Relaxed point defects in Ag2CuPSe4 (I-4)

Each is one defect in a periodic cell, named by the atoms that it adds and removes. Nearby atoms may have rearranged, and its site needn't be the most stable one. Unless it was free, the lattice is the bulk crystal's, which may come from another functional.

One interstitial Ga atom (Ag12Cu6GaP6Se24, charge +3), relaxed in r2SCAN:
49
Lattice="-8.908 2.9693 -5.2904 -2.9693 8.908 5.2904 2.9693 8.908 -5.2904" pbc="T T T"
Ag -5.935 8.993 -7.959
P -3.149 11.887 -7.913
Se -7.477 13.145 -6.688
Se -7.443 7.159 -6.644
Se -4.453 10.724 -6.572
Ag -8.811 14.937 -5.35
Cu -5.944 17.662 -5.414
Cu -6.006 5.861 -5.273
Cu -0.008 11.818 -5.347
Cu -6.055 11.928 -5.264
Ag -8.838 8.795 -5.199
Ag -3.067 9.045 -5.141
Ag -8.752 20.426 -5.075
Ag -3.038 15.038 -4.88
Se 1.127 7.443 -3.95
Se -4.809 7.5 -4.008
Se -7.255 4.374 -3.923
Se -7.13 10.277 -3.936
Se -1.192 10.31 -3.935
Se -4.79 13.445 -3.924
Se -7.15 16.311 -3.903
Ga -2.976 2.92 -2.767
Ag -2.898 6.397 -2.677
P -5.941 8.882 -2.652
P 0.039 8.938 -2.656
Ag -8.884 11.886 -2.738
Ag -2.998 11.869 -2.671
Ag -8.976 6.083 -2.628
P -5.998 14.848 -2.639
Ag -2.982 17.2 -2.645
Se -1.361 1.673 -1.419
Se -4.567 4.232 -1.42
Se -10.391 10.089 -1.432
Se -4.518 10.085 -1.359
Se -7.418 13.638 -1.382
Se -1.418 13.641 -1.401
Se -7.256 7.618 -1.347
Se -1.228 7.739 -1.25
Se -4.762 16.07 -1.192
Ag -5.962 11.873 -0.215
Cu -2.964 14.965 -0.205
Cu -2.842 9.012 -0.111
Se -1.811 4.527 1.278
Se -3.977 7.385 1.275
Se -1.678 10.54 1.269
Se -7.689 10.439 1.447
Se -4.217 13.265 1.431
P -2.947 5.912 2.622
P -2.796 11.865 2.632

One interstitial Ga atom (Ag12Cu6GaP6Se24, charge +1), relaxed in r2SCAN:
49
Lattice="-8.908 2.9693 -5.2904 -2.9693 8.908 5.2904 2.9693 8.908 -5.2904" pbc="T T T"
Ag -5.954 11.918 -10.535
Ag -5.979 14.785 -7.981
Se -7.652 7.038 -6.577
Se -4.296 10.789 -6.603
Se -7.585 13.169 -6.573
Cu -5.893 5.96 -5.355
Ag -2.92 8.934 -5.328
Cu -5.968 11.938 -5.323
Se -7.077 4.391 -3.966
Se -4.759 7.568 -4.027
Se -7.12 10.315 -3.984
Se -6.99 16.061 -3.955
Se -1.262 10.404 -3.928
Se -4.642 13.379 -3.942
Se 1.152 7.579 -3.814
Ga -9.796 16.882 -3.596
Ag -7.911 18.668 -3.643
Ag -2.977 6.056 -2.742
P -5.974 8.888 -2.68
Ag -8.863 11.813 -2.653
P -0.035 14.789 -2.695
P -5.862 3.052 -2.615
P -0.1 9.034 -2.607
Ag -3.116 11.72 -2.644
P -5.81 14.714 -2.592
Ag -3.119 17.662 -2.607
Se -1.434 13.553 -1.474
Se -4.465 4.294 -1.381
Se -7.397 7.687 -1.422
Se -1.455 7.748 -1.366
Se -10.527 10.107 -1.367
Se -7.339 13.597 -1.379
Se -1.564 1.65 -1.321
Se -4.631 10.048 -1.285
Se -4.517 15.919 -1.182
Cu -2.998 3.031 -0.001
Ag -5.965 5.987 -0.043
Ag 0.008 6.04 -0.045
Cu -8.921 8.932 -0.031
Cu -3.028 8.866 -0.003
Ag -5.962 11.88 0.008
Ag -0.147 11.835 0.132
Cu -2.838 14.724 0.129
Se -1.734 4.57 1.295
Se -4.206 7.31 1.369
Se -1.859 10.364 1.431
Se -7.699 10.48 1.377
Se -4.2 13.191 1.406
P -3.113 11.722 2.716

One interstitial Ga atom (Ag12Cu6GaP6Se24, charge +2, atomic moments summing to 0.8 μB), loosely relaxed in r2SCAN:
49
Lattice="-8.908 2.9693 -5.2904 -2.9693 8.908 5.2904 2.9693 8.908 -5.2904" pbc="T T T"
Ag -5.956 14.812 -7.951
Se -7.618 7.08 -6.634
Se -4.3 10.796 -6.616
Se -7.578 13.162 -6.588
Cu -5.926 5.978 -5.36
Ag -2.929 8.942 -5.332
Cu -5.975 11.942 -5.321
Cu -0.042 11.921 -5.267
Ag -8.9 3.029 -5.235
Se -7.085 4.408 -3.955
Se -4.753 7.571 -4.029
Se -7.122 10.312 -3.994
Se -7.013 16.079 -4.016
Se 1.17 7.561 -3.875
Se -1.242 10.362 -3.91
Se -4.689 13.408 -3.932
Ga -9.82 16.875 -3.615
Ag -7.904 18.634 -3.633
Ag -3.013 6.043 -2.72
P -5.961 8.897 -2.688
Ag -3.089 11.767 -2.66
P -0.024 14.8 -2.693
P -5.856 3.062 -2.619
P -0.093 8.991 -2.587
Ag -8.872 11.768 -2.644
P -5.858 14.731 -2.572
Ag -3.098 17.682 -2.596
Se -1.429 13.538 -1.462
Se -4.468 4.285 -1.359
Se -7.363 7.7 -1.399
Se -1.455 7.717 -1.359
Se -7.369 13.601 -1.376
Se -1.539 1.676 -1.306
Se -10.536 10.103 -1.34
Se -4.598 10.076 -1.322
Se -4.526 15.93 -1.2
Ag -5.964 5.963 -0.021
Ag -0.005 6.009 -0.026
Cu -3.042 8.853 -0.015
Cu -8.879 8.965 -0.039
Ag -5.953 11.877 -0.017
Cu -2.857 14.695 0.12
Ag -0.16 11.809 0.151
Se -1.737 4.553 1.316
Se -4.21 7.31 1.377
Se -1.859 10.343 1.43
Se -7.678 10.496 1.381
Se -4.223 13.2 1.411
P -3.11 11.726 2.694
